Relaxed structures from a DFT study of an adlayer of acac on Al-terminated RuAl(100)

They can include metastable forms and reference structures, such as a clean host or a free molecule. Learned potentials proposed many of the starting structures, and made any amorphous part.

A slab (Al48C5H7O2Ru36), relaxed in rev-vdW-DF2 with the first 48 atoms held:
98
Lattice="10.7907 0 0 -4.1503 9.9606 0 0 0 30" pbc="T T F"
Al 0 0 6
Al 4.15 0.83 6
Al 8.3 1.66 6
Al 1.66 2.49 6
Al 5.81 3.32 6
Al -0.83 4.15 6
Al 3.32 4.98 6
Al 7.471 5.81 6
Al 0.83 6.64 6
Al 4.98 7.471 6
Al -1.66 8.3 6
Al 2.49 9.131 6
Ru 2.075 0.415 7.496
Ru 6.225 1.245 7.496
Ru -0.415 2.075 7.496
Ru 3.735 2.905 7.496
Ru 7.886 3.735 7.496
Ru 1.245 4.565 7.496
Ru 5.395 5.395 7.496
Ru -1.245 6.225 7.496
Ru 2.905 7.056 7.496
Ru 7.055 7.886 7.496
Ru 0.415 8.716 7.496
Ru 4.565 9.546 7.496
Al 0 0 8.993
Al 4.15 0.83 8.993
Al 8.3 1.66 8.993
Al 1.66 2.49 8.993
Al 5.81 3.32 8.993
Al -0.83 4.15 8.993
Al 3.32 4.98 8.993
Al 7.471 5.81 8.993
Al 0.83 6.64 8.993
Al 4.98 7.471 8.993
Al -1.66 8.3 8.993
Al 2.49 9.131 8.993
Ru 2.075 0.415 10.489
Ru 6.225 1.245 10.489
Ru -0.415 2.075 10.489
Ru 3.735 2.905 10.489
Ru 7.886 3.735 10.489
Ru 1.245 4.565 10.489
Ru 5.395 5.395 10.489
Ru -1.245 6.225 10.489
Ru 2.905 7.056 10.489
Ru 7.055 7.886 10.489
Ru 0.415 8.716 10.489
Ru 4.565 9.546 10.489
Al 0.007 0.007 11.972
Al 4.153 0.83 11.988
Al 8.298 1.66 11.976
Al 1.659 2.493 11.989
Al 5.802 3.31 11.972
Al -0.825 4.148 11.971
Al 3.314 4.969 11.972
Al 7.474 5.81 11.961
Al 0.831 6.638 11.976
Al 4.979 7.474 11.961
Al -1.656 8.31 11.972
Al 2.486 9.134 11.971
Ru 2.09 0.436 13.538
Ru -0.404 2.08 13.542
Ru 3.722 2.885 13.544
Ru 7.879 3.738 13.52
Ru 5.401 5.404 13.504
Ru -1.249 6.229 13.52
Ru 2.91 7.051 13.52
Ru 7.054 7.883 13.518
Ru 0.415 8.727 13.542
Ru 4.57 9.543 13.52
Ru 6.21 1.239 13.551
Ru 1.246 4.549 13.551
Al 0.018 0.004 14.781
Al 8.301 1.659 14.785
Al 5.791 3.329 14.775
Al -0.837 4.152 14.79
Al 3.336 4.965 14.775
Al 7.47 5.811 14.793
Al 0.829 6.641 14.785
Al 4.981 7.47 14.793
Al -1.663 8.319 14.781
Al 2.494 9.125 14.79
Al 4.133 0.827 14.97
Al 1.664 2.474 14.97
O 4.112 0.84 16.805
O 1.686 2.457 16.805
H 6.471 1.409 17.86
C 4.35 1.552 17.85
C 2.251 2.951 17.85
H 1.302 4.853 17.859
C 3.51 2.566 18.34
C 5.634 1.233 18.561
C 1.463 4.013 18.56
H 5.66 0.161 18.811
H 0.464 3.624 18.812
H 3.845 3.068 19.247
H 5.786 1.828 19.469
H 1.955 4.384 19.468

A slab (Al48C5H7O2Ru36), relaxed in rev-vdW-DF2 with the first 48 atoms held:
98
Lattice="10.7907 0 0 -4.1503 9.9606 0 0 0 30" pbc="T T F"
Al 0 0 6
Al 4.15 0.83 6
Al 8.3 1.66 6
Al 1.66 2.49 6
Al 5.81 3.32 6
Al -0.83 4.15 6
Al 3.32 4.98 6
Al 7.471 5.81 6
Al 0.83 6.64 6
Al 4.98 7.471 6
Al -1.66 8.3 6
Al 2.49 9.131 6
Ru 2.075 0.415 7.496
Ru 6.225 1.245 7.496
Ru -0.415 2.075 7.496
Ru 3.735 2.905 7.496
Ru 7.886 3.735 7.496
Ru 1.245 4.565 7.496
Ru 5.395 5.395 7.496
Ru -1.245 6.225 7.496
Ru 2.905 7.056 7.496
Ru 7.055 7.886 7.496
Ru 0.415 8.716 7.496
Ru 4.565 9.546 7.496
Al 0 0 8.993
Al 4.15 0.83 8.993
Al 8.3 1.66 8.993
Al 1.66 2.49 8.993
Al 5.81 3.32 8.993
Al -0.83 4.15 8.993
Al 3.32 4.98 8.993
Al 7.471 5.81 8.993
Al 0.83 6.64 8.993
Al 4.98 7.471 8.993
Al -1.66 8.3 8.993
Al 2.49 9.131 8.993
Ru 2.075 0.415 10.489
Ru 6.225 1.245 10.489
Ru -0.415 2.075 10.489
Ru 3.735 2.905 10.489
Ru 7.886 3.735 10.489
Ru 1.245 4.565 10.489
Ru 5.395 5.395 10.489
Ru -1.245 6.225 10.489
Ru 2.905 7.056 10.489
Ru 7.055 7.886 10.489
Ru 0.415 8.716 10.489
Ru 4.565 9.546 10.489
Al 10.787 0 11.961
Al 4.156 0.841 11.972
Al 8.296 1.662 11.971
Al 1.668 2.5 11.972
Al 5.812 3.318 11.988
Al -0.827 4.151 11.976
Al 3.318 4.981 11.988
Al 7.463 5.803 11.972
Al 0.834 6.637 11.971
Al 4.977 7.461 11.972
Al -1.659 8.297 11.961
Al 2.49 9.133 11.976
Ru 2.07 0.407 13.504
Ru -0.409 2.072 13.52
Ru 3.749 2.925 13.544
Ru 7.875 3.73 13.541
Ru 5.381 5.374 13.538
Ru -1.249 6.228 13.52
Ru 2.905 7.044 13.542
Ru 7.057 7.888 13.518
Ru 0.41 8.72 13.52
Ru 4.57 9.543 13.52
Ru 6.225 1.261 13.551
Ru 1.26 4.571 13.551
Al 0.001 -0.001 14.793
Al 4.135 0.845 14.775
Al 8.307 1.659 14.79
Al 1.68 2.481 14.775
Al -0.831 4.151 14.785
Al 7.452 5.806 14.781
Al 0.826 6.646 14.79
Al 4.984 7.452 14.781
Al -1.661 8.301 14.793
Al 2.491 9.13 14.785
Al 5.807 3.337 14.968
Al 3.337 4.983 14.969
O 5.784 3.355 16.803
O 3.358 4.97 16.805
H 6.168 0.955 17.848
C 5.218 2.857 17.847
C 3.122 4.26 17.851
H 1.001 4.416 17.868
C 3.96 3.243 18.338
C 6.006 1.792 18.554
C 1.842 4.584 18.567
H 7.004 2.181 18.809
H 1.825 5.656 18.821
H 3.625 2.74 19.245
H 5.513 1.417 19.458
H 1.689 3.987 19.473

A slab (Al48C5H7O2Ru36), relaxed in rev-vdW-DF2 with the first 48 atoms held:
98
Lattice="10.7907 0 0 -4.1503 9.9606 0 0 0 30" pbc="T T F"
Al 0 0 6
Al 4.15 0.83 6
Al 8.3 1.66 6
Al 1.66 2.49 6
Al 5.81 3.32 6
Al -0.83 4.15 6
Al 3.32 4.98 6
Al 7.471 5.81 6
Al 0.83 6.64 6
Al 4.98 7.471 6
Al -1.66 8.3 6
Al 2.49 9.131 6
Ru 2.075 0.415 7.496
Ru 6.225 1.245 7.496
Ru -0.415 2.075 7.496
Ru 3.735 2.905 7.496
Ru 7.886 3.735 7.496
Ru 1.245 4.565 7.496
Ru 5.395 5.395 7.496
Ru -1.245 6.225 7.496
Ru 2.905 7.056 7.496
Ru 7.055 7.886 7.496
Ru 0.415 8.716 7.496
Ru 4.565 9.546 7.496
Al 0 0 8.993
Al 4.15 0.83 8.993
Al 8.3 1.66 8.993
Al 1.66 2.49 8.993
Al 5.81 3.32 8.993
Al -0.83 4.15 8.993
Al 3.32 4.98 8.993
Al 7.471 5.81 8.993
Al 0.83 6.64 8.993
Al 4.98 7.471 8.993
Al -1.66 8.3 8.993
Al 2.49 9.131 8.993
Ru 2.075 0.415 10.489
Ru 6.225 1.245 10.489
Ru -0.415 2.075 10.489
Ru 3.735 2.905 10.489
Ru 7.886 3.735 10.489
Ru 1.245 4.565 10.489
Ru 5.395 5.395 10.489
Ru -1.245 6.225 10.489
Ru 2.905 7.056 10.489
Ru 7.055 7.886 10.489
Ru 0.415 8.716 10.489
Ru 4.565 9.546 10.489
Al 10.787 0 11.961
Al 4.156 0.841 11.972
Al 8.296 1.662 11.971
Al 1.668 2.5 11.972
Al 5.811 3.318 11.989
Al -0.828 4.15 11.976
Al 3.318 4.981 11.989
Al 7.463 5.803 11.972
Al 0.834 6.637 11.971
Al 4.976 7.46 11.972
Al -1.659 8.297 11.961
Al 2.489 9.133 11.976
Ru 2.069 0.406 13.503
Ru -0.41 2.072 13.52
Ru 3.748 2.925 13.544
Ru 7.874 3.73 13.542
Ru 5.381 5.374 13.539
Ru -1.25 6.228 13.52
Ru 2.905 7.044 13.542
Ru 7.056 7.887 13.518
Ru 0.41 8.72 13.52
Ru 4.569 9.542 13.52
Ru 6.224 1.261 13.551
Ru 1.26 4.571 13.55
Al 4.134 0.845 14.775
Al 8.307 1.658 14.79
Al 1.679 2.481 14.774
Al -0.831 4.151 14.785
Al 7.452 5.806 14.782
Al 0.826 6.646 14.79
Al 4.984 7.452 14.781
Al -1.662 8.301 14.793
Al 2.491 9.13 14.785
Al -4.149 9.96 14.793
Al 5.806 3.337 14.971
Al 3.336 4.983 14.969
O 5.788 3.34 16.808
O 3.363 4.957 16.805
H 6.188 0.946 17.85
C 5.211 2.834 17.842
C 3.104 4.221 17.83
H 0.984 4.363 17.795
C 3.941 3.203 18.315
C 1.805 4.519 18.52
C 5.999 1.775 18.557
H 6.987 2.176 18.835
H 1.772 5.583 18.801
H 3.594 2.684 19.209
H 5.494 1.388 19.449
H 1.633 3.897 19.406

A slab (Al48C5H7O2Ru36), relaxed in rev-vdW-DF2 with the first 48 atoms held:
98
Lattice="10.7907 0 0 -4.1503 9.9606 0 0 0 30" pbc="T T F"
Al 0 0 6
Al 4.15 0.83 6
Al 8.3 1.66 6
Al 1.66 2.49 6
Al 5.81 3.32 6
Al -0.83 4.15 6
Al 3.32 4.98 6
Al 7.471 5.81 6
Al 0.83 6.64 6
Al 4.98 7.471 6
Al -1.66 8.3 6
Al 2.49 9.131 6
Ru 2.075 0.415 7.496
Ru 6.225 1.245 7.496
Ru -0.415 2.075 7.496
Ru 3.735 2.905 7.496
Ru 7.886 3.735 7.496
Ru 1.245 4.565 7.496
Ru 5.395 5.395 7.496
Ru -1.245 6.225 7.496
Ru 2.905 7.056 7.496
Ru 7.055 7.886 7.496
Ru 0.415 8.716 7.496
Ru 4.565 9.546 7.496
Al 0 0 8.993
Al 4.15 0.83 8.993
Al 8.3 1.66 8.993
Al 1.66 2.49 8.993
Al 5.81 3.32 8.993
Al -0.83 4.15 8.993
Al 3.32 4.98 8.993
Al 7.471 5.81 8.993
Al 0.83 6.64 8.993
Al 4.98 7.471 8.993
Al -1.66 8.3 8.993
Al 2.49 9.131 8.993
Ru 2.075 0.415 10.489
Ru 6.225 1.245 10.489
Ru -0.415 2.075 10.489
Ru 3.735 2.905 10.489
Ru 7.886 3.735 10.489
Ru 1.245 4.565 10.489
Ru 5.395 5.395 10.489
Ru -1.245 6.225 10.489
Ru 2.905 7.056 10.489
Ru 7.055 7.886 10.489
Ru 0.415 8.716 10.489
Ru 4.565 9.546 10.489
Al -0.001 0.002 11.976
Al 4.146 0.83 11.961
Al 8.306 1.671 11.972
Al 1.655 2.492 11.971
Al 5.818 3.33 11.972
Al -0.829 4.148 11.988
Al 3.323 4.981 11.976
Al 7.468 5.811 11.988
Al 0.823 6.633 11.972
Al 4.984 7.467 11.971
Al -1.664 8.291 11.972
Al 2.492 9.127 11.961
Ru 2.079 0.412 13.52
Ru 6.22 1.237 13.504
Ru 3.741 2.902 13.52
Ru 7.899 3.756 13.544
Ru 1.234 4.56 13.542
Ru -1.259 6.204 13.538
Ru 2.901 7.058 13.519
Ru 7.055 7.874 13.542
Ru 0.416 8.717 13.518
Ru 4.56 9.55 13.52
Ru -0.416 2.091 13.551
Ru 5.411 5.401 13.552
Al 0.001 0 14.785
Al 4.151 0.829 14.793
Al 8.285 1.675 14.775
Al 1.667 2.489 14.79
Al 5.83 3.311 14.775
Al 3.32 4.981 14.785
Al 0.812 6.636 14.781
Al 4.976 7.476 14.79
Al -1.657 8.282 14.781
Al 2.489 9.131 14.793
Al -0.834 4.167 14.97
Al 7.488 5.813 14.97
O -0.855 4.181 16.806
O 7.513 5.801 16.805
H -0.472 1.785 17.859
C -1.421 3.688 17.851
C 7.273 5.09 17.851
H 5.152 5.238 17.858
C 8.112 4.075 18.34
C -0.634 2.624 18.561
C 5.989 5.411 18.56
H 0.365 3.013 18.815
H 5.966 6.483 18.812
H 7.776 3.574 19.248
H 9.664 2.254 19.467
H 5.836 4.816 19.467

A slab (Al48C5H7O2Ru36), relaxed in rev-vdW-DF2 with the first 48 atoms held:
98
Lattice="10.7907 0 0 -4.1503 9.9606 0 0 0 30" pbc="T T F"
Al 0 0 6
Al 4.15 0.83 6
Al 8.3 1.66 6
Al 1.66 2.49 6
Al 5.81 3.32 6
Al -0.83 4.15 6
Al 3.32 4.98 6
Al 7.471 5.81 6
Al 0.83 6.64 6
Al 4.98 7.471 6
Al -1.66 8.3 6
Al 2.49 9.131 6
Ru 2.075 0.415 7.496
Ru 6.225 1.245 7.496
Ru -0.415 2.075 7.496
Ru 3.735 2.905 7.496
Ru 7.886 3.735 7.496
Ru 1.245 4.565 7.496
Ru 5.395 5.395 7.496
Ru -1.245 6.225 7.496
Ru 2.905 7.056 7.496
Ru 7.055 7.886 7.496
Ru 0.415 8.716 7.496
Ru 4.565 9.546 7.496
Al 0 0 8.993
Al 4.15 0.83 8.993
Al 8.3 1.66 8.993
Al 1.66 2.49 8.993
Al 5.81 3.32 8.993
Al -0.83 4.15 8.993
Al 3.32 4.98 8.993
Al 7.471 5.81 8.993
Al 0.83 6.64 8.993
Al 4.98 7.471 8.993
Al -1.66 8.3 8.993
Al 2.49 9.131 8.993
Ru 2.075 0.415 10.489
Ru 6.225 1.245 10.489
Ru -0.415 2.075 10.489
Ru 3.735 2.905 10.489
Ru 7.886 3.735 10.489
Ru 1.245 4.565 10.489
Ru 5.395 5.395 10.489
Ru -1.245 6.225 10.489
Ru 2.905 7.056 10.489
Ru 7.055 7.886 10.489
Ru 0.415 8.716 10.489
Ru 4.565 9.546 10.489
Al 4.159 0.84 11.979
Al 8.307 1.628 11.976
Al 1.667 2.496 11.985
Al 5.785 3.31 11.98
Al -0.807 4.158 11.979
Al 3.304 4.974 11.979
Al 7.475 5.826 11.985
Al 0.826 6.633 11.975
Al 4.98 7.481 11.975
Al -1.665 8.297 11.972
Al 2.491 9.144 11.977
Al 6.641 9.956 11.98
Ru 7.885 3.706 13.419
Ru 2.083 0.412 13.524
Ru -0.434 2.091 13.528
Ru 5.408 5.388 13.485
Ru -1.261 6.21 13.531
Ru 2.895 7.061 13.526
Ru 7.058 7.863 13.547
Ru 0.415 8.719 13.518
Ru 4.563 9.557 13.541
Ru 6.249 1.286 13.56
Ru 3.758 2.914 13.565
Ru 1.227 4.563 13.563
Al 10.787 0.004 14.782
Al 4.172 0.838 14.801
Al 1.653 2.485 14.791
Al 3.342 4.99 14.791
Al 0.805 6.641 14.8
Al 4.982 7.454 14.784
Al -1.66 8.283 14.797
Al 2.491 9.155 14.794
Al -0.909 4.155 14.908
Al 8.296 1.669 14.978
Al 5.859 3.363 14.993
Al 7.47 5.744 14.958
O 6.357 3.752 16.647
O 8.589 1.889 16.745
C 7.331 4.787 16.817
C 9.187 2.974 17.232
C 8.698 4.273 17.154
H 0.35 2.065 17.364
H 5.878 6.187 17.622
H -1.458 5.014 17.654
C 6.841 5.734 17.916
C -0.33 2.681 17.982
H 7.558 6.549 18.107
H 0.193 3.588 18.309
H -0.58 2.075 18.869
H 6.673 5.182 18.859

A slab (Al48C10H14O4Ru36), relaxed in rev-vdW-DF2 with the first 48 atoms held:
112
Lattice="10.7907 0 0 -4.1503 9.9606 0 0 0 30" pbc="T T F"
Al 0 0 6
Al 4.15 0.83 6
Al 8.3 1.66 6
Al 1.66 2.49 6
Al 5.81 3.32 6
Al -0.83 4.15 6
Al 3.32 4.98 6
Al 7.471 5.81 6
Al 0.83 6.64 6
Al 4.98 7.471 6
Al -1.66 8.3 6
Al 2.49 9.131 6
Ru 2.075 0.415 7.496
Ru 6.225 1.245 7.496
Ru -0.415 2.075 7.496
Ru 3.735 2.905 7.496
Ru 7.886 3.735 7.496
Ru 1.245 4.565 7.496
Ru 5.395 5.395 7.496
Ru -1.245 6.225 7.496
Ru 2.905 7.056 7.496
Ru 7.055 7.886 7.496
Ru 0.415 8.716 7.496
Ru 4.565 9.546 7.496
Al 0 0 8.993
Al 4.15 0.83 8.993
Al 8.3 1.66 8.993
Al 1.66 2.49 8.993
Al 5.81 3.32 8.993
Al -0.83 4.15 8.993
Al 3.32 4.98 8.993
Al 7.471 5.81 8.993
Al 0.83 6.64 8.993
Al 4.98 7.471 8.993
Al -1.66 8.3 8.993
Al 2.49 9.131 8.993
Ru 2.075 0.415 10.489
Ru 6.225 1.245 10.489
Ru -0.415 2.075 10.489
Ru 3.735 2.905 10.489
Ru 7.886 3.735 10.489
Ru 1.245 4.565 10.489
Ru 5.395 5.395 10.489
Ru -1.245 6.225 10.489
Ru 2.905 7.056 10.489
Ru 7.055 7.886 10.489
Ru 0.415 8.716 10.489
Ru 4.565 9.546 10.489
Al 0.009 0.009 11.962
Al 4.147 0.834 11.977
Al 8.305 1.672 11.962
Al 1.668 2.502 11.994
Al 5.802 3.323 11.977
Al -0.822 4.162 11.993
Al 3.312 4.97 11.996
Al 7.475 5.809 11.976
Al 0.823 6.629 11.996
Al 4.974 7.46 11.963
Al -1.655 8.294 11.977
Al 2.483 9.121 11.964
Ru 2.072 0.431 13.524
Ru 6.233 1.241 13.507
Ru -0.401 2.097 13.517
Ru 7.901 3.738 13.524
Ru 5.377 5.393 13.531
Ru 2.893 7.038 13.527
Ru 7.048 7.891 13.507
Ru 0.42 8.698 13.531
Ru 4.57 9.553 13.483
Ru 3.717 2.914 13.569
Ru 1.245 4.566 13.561
Ru -1.23 6.212 13.568
Al -0.005 0.02 14.775
Al 4.153 0.823 14.782
Al 8.321 1.663 14.775
Al 5.817 3.318 14.781
Al 7.463 5.81 14.781
Al 4.963 7.484 14.766
Al -1.665 8.306 14.781
Al 2.509 9.12 14.767
Al 1.64 2.503 14.963
Al -0.811 4.137 14.962
Al 3.294 4.985 14.962
Al 0.843 6.618 14.962
O 1.563 2.42 16.782
O -0.866 4.034 16.781
O 3.343 5.07 16.805
O 0.887 6.7 16.805
H 5.748 5.738 17.666
H 0.554 9.164 17.691
C 3.628 5.877 17.771
C 1.516 7.269 17.776
C 1.625 2.872 17.98
C -0.477 4.259 17.982
H 3.717 2.573 18.218
H -1.58 6.061 18.233
C 2.805 6.925 18.217
C 4.956 5.639 18.433
C 0.773 8.388 18.45
C 0.686 3.735 18.566
C 2.793 2.369 18.784
H 5.011 4.602 18.801
C -1.403 5.126 18.791
H -0.202 8.026 18.812
H 2.717 1.273 18.887
H 8.411 4.623 18.887
H 3.19 7.506 19.055
H 5.157 6.333 19.258
H 1.33 8.837 19.282
H 0.872 4.016 19.603
H 2.855 2.823 19.781
H -1.014 5.354 19.791

A slab (Al48C10H14O4Ru36), relaxed in rev-vdW-DF2 with the first 48 atoms held:
112
Lattice="10.7907 0 0 -4.1503 9.9606 0 0 0 30" pbc="T T F"
Al 0 0 6
Al 4.15 0.83 6
Al 8.3 1.66 6
Al 1.66 2.49 6
Al 5.81 3.32 6
Al -0.83 4.15 6
Al 3.32 4.98 6
Al 7.471 5.81 6
Al 0.83 6.64 6
Al 4.98 7.471 6
Al -1.66 8.3 6
Al 2.49 9.131 6
Ru 2.075 0.415 7.496
Ru 6.225 1.245 7.496
Ru -0.415 2.075 7.496
Ru 3.735 2.905 7.496
Ru 7.886 3.735 7.496
Ru 1.245 4.565 7.496
Ru 5.395 5.395 7.496
Ru -1.245 6.225 7.496
Ru 2.905 7.056 7.496
Ru 7.055 7.886 7.496
Ru 0.415 8.716 7.496
Ru 4.565 9.546 7.496
Al 0 0 8.993
Al 4.15 0.83 8.993
Al 8.3 1.66 8.993
Al 1.66 2.49 8.993
Al 5.81 3.32 8.993
Al -0.83 4.15 8.993
Al 3.32 4.98 8.993
Al 7.471 5.81 8.993
Al 0.83 6.64 8.993
Al 4.98 7.471 8.993
Al -1.66 8.3 8.993
Al 2.49 9.131 8.993
Ru 2.075 0.415 10.489
Ru 6.225 1.245 10.489
Ru -0.415 2.075 10.489
Ru 3.735 2.905 10.489
Ru 7.886 3.735 10.489
Ru 1.245 4.565 10.489
Ru 5.395 5.395 10.489
Ru -1.245 6.225 10.489
Ru 2.905 7.056 10.489
Ru 7.055 7.886 10.489
Ru 0.415 8.716 10.489
Ru 4.565 9.546 10.489
Al 4.153 0.823 11.98
Al 8.293 1.655 11.991
Al 1.654 2.487 11.968
Al 5.815 3.307 11.974
Al -0.835 4.145 11.968
Al 3.327 4.987 11.963
Al 7.479 5.813 11.977
Al 0.829 6.649 11.976
Al 4.979 7.48 11.978
Al -1.657 8.304 11.976
Al 2.494 9.138 11.994
Al 6.632 9.953 11.988
Ru 2.046 0.419 13.534
Ru -0.427 2.053 13.524
Ru 3.73 2.907 13.51
Ru 7.887 3.72 13.53
Ru 1.251 4.588 13.495
Ru 5.404 5.393 13.514
Ru -1.22 6.227 13.53
Ru 2.888 7.066 13.525
Ru 7.057 7.898 13.538
Ru 0.435 8.701 13.537
Ru 6.241 1.226 13.569
Ru 4.557 9.562 13.556
Al 4.135 0.816 14.771
Al 1.637 2.52 14.77
Al 5.807 3.308 14.787
Al -0.81 4.135 14.756
Al 3.319 4.995 14.777
Al 7.49 5.813 14.786
Al 4.964 7.48 14.776
Al -1.643 8.31 14.78
Al 8.313 1.655 14.961
Al 0.852 6.637 14.953
Al 2.502 9.114 14.969
Al 6.608 9.955 14.963
O 10.751 0.012 16.797
O 8.389 1.723 16.789
O 0.832 6.462 16.781
O 2.362 8.947 16.794
H 5.869 1.336 17.739
C 8.961 2.183 17.845
H 8.066 4.11 17.826
C 1.627 9.173 17.825
H 2.33 0.477 17.876
C 0.213 0.699 17.855
C 0.425 6.964 17.893
H -1.425 5.96 18.144
C -0.597 1.735 18.351
C 0.72 8.249 18.365
C 5.957 0.539 18.498
C 8.214 3.283 18.545
C 1.48 0.324 18.569
C -0.473 6.067 18.694
H 7.206 2.941 18.822
H -0.029 5.062 18.753
H -2.684 9.208 18.802
H 6.982 0.603 18.898
H 5.236 0.703 19.309
H -0.254 2.212 19.27
H 0.238 8.539 19.299
H 8.729 3.656 19.438
H 1.646 0.9 19.487
H -0.68 6.449 19.701

A slab (Al48C10H14O4Ru36), relaxed in rev-vdW-DF2 with the first 48 atoms held:
112
Lattice="10.7907 0 0 -4.1503 9.9606 0 0 0 30" pbc="T T F"
Al 0 0 6
Al 4.15 0.83 6
Al 8.3 1.66 6
Al 1.66 2.49 6
Al 5.81 3.32 6
Al -0.83 4.15 6
Al 3.32 4.98 6
Al 7.471 5.81 6
Al 0.83 6.64 6
Al 4.98 7.471 6
Al -1.66 8.3 6
Al 2.49 9.131 6
Ru 2.075 0.415 7.496
Ru 6.225 1.245 7.496
Ru -0.415 2.075 7.496
Ru 3.735 2.905 7.496
Ru 7.886 3.735 7.496
Ru 1.245 4.565 7.496
Ru 5.395 5.395 7.496
Ru -1.245 6.225 7.496
Ru 2.905 7.056 7.496
Ru 7.055 7.886 7.496
Ru 0.415 8.716 7.496
Ru 4.565 9.546 7.496
Al 0 0 8.993
Al 4.15 0.83 8.993
Al 8.3 1.66 8.993
Al 1.66 2.49 8.993
Al 5.81 3.32 8.993
Al -0.83 4.15 8.993
Al 3.32 4.98 8.993
Al 7.471 5.81 8.993
Al 0.83 6.64 8.993
Al 4.98 7.471 8.993
Al -1.66 8.3 8.993
Al 2.49 9.131 8.993
Ru 2.075 0.415 10.489
Ru 6.225 1.245 10.489
Ru -0.415 2.075 10.489
Ru 3.735 2.905 10.489
Ru 7.886 3.735 10.489
Ru 1.245 4.565 10.489
Ru 5.395 5.395 10.489
Ru -1.245 6.225 10.489
Ru 2.905 7.056 10.489
Ru 7.055 7.886 10.489
Ru 0.415 8.716 10.489
Ru 4.565 9.546 10.489
Al 10.785 0.006 11.995
Al 4.15 0.83 11.975
Al 8.307 1.654 11.995
Al 1.655 2.478 11.977
Al 5.815 3.32 11.978
Al -0.839 4.137 11.979
Al 3.322 4.979 11.96
Al 7.47 5.81 11.975
Al 0.829 6.641 11.96
Al 4.989 7.484 11.979
Al -1.665 8.301 11.978
Al 2.495 9.142 11.977
Ru 2.071 0.392 13.535
Ru 6.229 1.268 13.535
Ru 3.76 2.919 13.52
Ru 7.867 3.714 13.537
Ru 1.243 4.564 13.503
Ru 5.394 5.385 13.517
Ru -1.244 6.235 13.516
Ru 2.907 7.056 13.503
Ru 7.074 7.906 13.536
Ru 0.391 8.701 13.52
Ru -0.429 2.054 13.573
Ru 4.58 9.566 13.573
Al 4.15 0.83 14.767
Al 1.683 2.483 14.753
Al -0.848 4.153 14.777
Al 3.317 4.987 14.783
Al 7.471 5.81 14.769
Al 0.833 6.634 14.783
Al 4.999 7.467 14.777
Al 2.467 9.137 14.752
Al 8.284 1.665 14.979
Al 5.825 3.331 14.963
Al -1.674 8.289 14.962
Al -4.133 9.955 14.978
O 8.058 1.683 16.812
O 5.728 3.444 16.796
O -1.574 8.165 16.794
O -3.901 9.928 16.81
H 0.37 2.572 17.397
H 3.82 9.042 17.385
C 0.935 0.55 17.736
C 7.366 1.092 17.729
C 5.48 2.761 17.859
C -1.335 8.835 17.867
H 3.408 3.21 18.045
H 0.733 8.373 18.066
C 0.403 1.857 18.245
C 3.753 9.748 18.238
C 2.12 0.023 18.277
C 6.173 1.608 18.262
H -0.644 1.757 18.57
H 4.788 9.86 18.594
C 4.32 3.266 18.669
C -0.184 8.319 18.682
H 4.474 4.33 18.907
H -0.347 7.254 18.911
H 3.13 9.309 19.028
H 5.767 1.083 19.127
H 1.011 2.279 19.055
H 2.519 0.539 19.151
H 4.164 2.701 19.596
H -0.033 8.875 19.615

A slab (Al48C10H14O4Ru36), relaxed in rev-vdW-DF2 with the first 48 atoms held:
112
Lattice="10.7907 0 0 -4.1503 9.9606 0 0 0 30" pbc="T T F"
Al 0 0 6
Al 4.15 0.83 6
Al 8.3 1.66 6
Al 1.66 2.49 6
Al 5.81 3.32 6
Al -0.83 4.15 6
Al 3.32 4.98 6
Al 7.471 5.81 6
Al 0.83 6.64 6
Al 4.98 7.471 6
Al -1.66 8.3 6
Al 2.49 9.131 6
Ru 2.075 0.415 7.496
Ru 6.225 1.245 7.496
Ru -0.415 2.075 7.496
Ru 3.735 2.905 7.496
Ru 7.886 3.735 7.496
Ru 1.245 4.565 7.496
Ru 5.395 5.395 7.496
Ru -1.245 6.225 7.496
Ru 2.905 7.056 7.496
Ru 7.055 7.886 7.496
Ru 0.415 8.716 7.496
Ru 4.565 9.546 7.496
Al 0 0 8.993
Al 4.15 0.83 8.993
Al 8.3 1.66 8.993
Al 1.66 2.49 8.993
Al 5.81 3.32 8.993
Al -0.83 4.15 8.993
Al 3.32 4.98 8.993
Al 7.471 5.81 8.993
Al 0.83 6.64 8.993
Al 4.98 7.471 8.993
Al -1.66 8.3 8.993
Al 2.49 9.131 8.993
Ru 2.075 0.415 10.489
Ru 6.225 1.245 10.489
Ru -0.415 2.075 10.489
Ru 3.735 2.905 10.489
Ru 7.886 3.735 10.489
Ru 1.245 4.565 10.489
Ru 5.395 5.395 10.489
Ru -1.245 6.225 10.489
Ru 2.905 7.056 10.489
Ru 7.055 7.886 10.489
Ru 0.415 8.716 10.489
Ru 4.565 9.546 10.489
Al 4.154 0.827 11.982
Al 8.295 1.663 11.979
Al 1.657 2.492 11.973
Al 5.81 3.32 11.973
Al -0.827 4.149 11.973
Al 3.326 4.977 11.979
Al 7.466 5.813 11.982
Al 0.825 6.645 11.979
Al 4.978 7.472 11.976
Al -1.66 8.301 11.974
Al 2.493 9.129 11.976
Al -4.145 9.956 11.98
Ru 2.062 0.415 13.53
Ru 6.244 1.245 13.541
Ru -0.43 2.053 13.522
Ru 3.731 2.917 13.528
Ru 7.89 3.724 13.528
Ru 1.26 4.587 13.521
Ru 5.377 5.395 13.541
Ru -1.232 6.226 13.53
Ru 2.886 7.027 13.523
Ru 7.048 7.902 13.542
Ru 0.422 8.699 13.543
Ru 4.584 9.573 13.524
Al 4.149 0.832 14.783
Al 1.639 2.505 14.769
Al 5.81 3.32 14.783
Al -0.809 4.136 14.769
Al 7.472 5.808 14.783
Al 4.947 7.491 14.764
Al -1.66 8.3 14.784
Al 2.523 9.109 14.764
Al -0.002 0.018 14.958
Al 8.318 1.666 14.958
Al 3.302 4.974 14.957
Al 0.833 6.622 14.958
O 10.762 0.059 16.791
O 8.339 1.687 16.792
O 3.278 4.949 16.789
O 0.855 6.578 16.789
C 6.05 9.536 17.846
C 8.119 0.999 17.859
H 6.003 1.245 17.926
C 3.475 5.601 17.881
C 1.393 7.025 17.87
H 7.027 7.643 17.86
H 0.418 8.919 17.922
H 5.589 5.357 17.983
C 4.802 9.94 18.346
C 2.628 6.602 18.385
C 6.869 1.372 18.604
C 4.711 5.206 18.638
C 0.584 8.06 18.599
C 6.844 8.48 18.56
H -0.412 7.649 18.83
H -2.957 8.884 18.826
H 6.905 2.442 18.864
H 4.671 4.128 18.862
H 2.934 7.057 19.328
H 4.475 9.454 19.265
H 6.714 0.779 19.513
H 6.347 8.102 19.463
H 1.06 8.408 19.524
H 4.846 5.768 19.57
